Relaxed surfaces of Mg3Al2O6 (R-3m)

Miller indices refer to the conventional cell with roughly a = 3.0 Å, c = 41.2 Å. A slab's termination, or an adsorbate's site, needn't be the most stable one. Unless it was free, the lattice is the bulk crystal's, which may come from another functional.

A (0001) slab (2 Al, 3 Mg and 6 O atoms), relaxed in r2SCAN:
11
Lattice="2.9978 0 0 -1.4989 2.5962 0 0 0 25.9326" pbc="T T F"
O 0 0 7.15
Al 0 1.731 7.733
O 0 1.731 9.422
Mg 0 0 10.543
O 1.499 0.865 11.755
Mg 0 1.731 12.966
O 0 0 14.177
Mg 1.499 0.865 15.389
O 0 1.731 16.51
Al 0 1.731 18.199
O 1.499 0.865 18.782

A (01-12) slab (8 Al, 12 Mg and 24 O atoms), relaxed in r2SCAN:
44
Lattice="2.9978 0 0 0 14.238 0 0 0 26.3427" pbc="T T F"
O 0 3.061 7.118
Mg 1.499 1.904 7.644
O 0 0.694 8.544
Al 0 4.097 8.463
O 1.499 5.38 8.552
Mg 1.499 13.801 9.326
O 1.499 3.132 9.479
O 0 12.534 10.06
Al 1.499 5.966 10.153
Mg 0 1.897 10.336
O 1.499 7.714 10.547
Mg 1.499 11.366 10.784
O 0 5.479 11.001
O 1.499 0.619 11.143
Al 0 8.403 11.258
O 0 10.089 11.327
Mg 0 13.601 11.876
O 0 2.797 12.221
Al 0 4.465 12.47
O 1.499 12.289 12.623
Mg 1.499 1.644 12.97
O 0 7.766 12.965
O 1.499 4.894 13.378
Mg 0 11.016 13.372
O 0 0.371 13.719
Al 1.499 8.195 13.873
O 1.499 9.863 14.122
Mg 1.499 13.297 14.467
O 1.499 2.571 15.015
Al 1.499 4.257 15.085
O 0 12.041 15.2
O 1.499 7.181 15.342
Mg 0 1.294 15.559
O 0 4.946 15.796
Mg 1.499 10.763 16.007
Al 0 6.694 16.19
O 1.499 0.126 16.283
O 0 9.528 16.864
Mg 0 13.097 17.017
O 0 7.28 17.791
O 1.499 11.966 17.799
Al 1.499 8.563 17.88
Mg 0 10.756 18.698
O 1.499 9.599 19.225
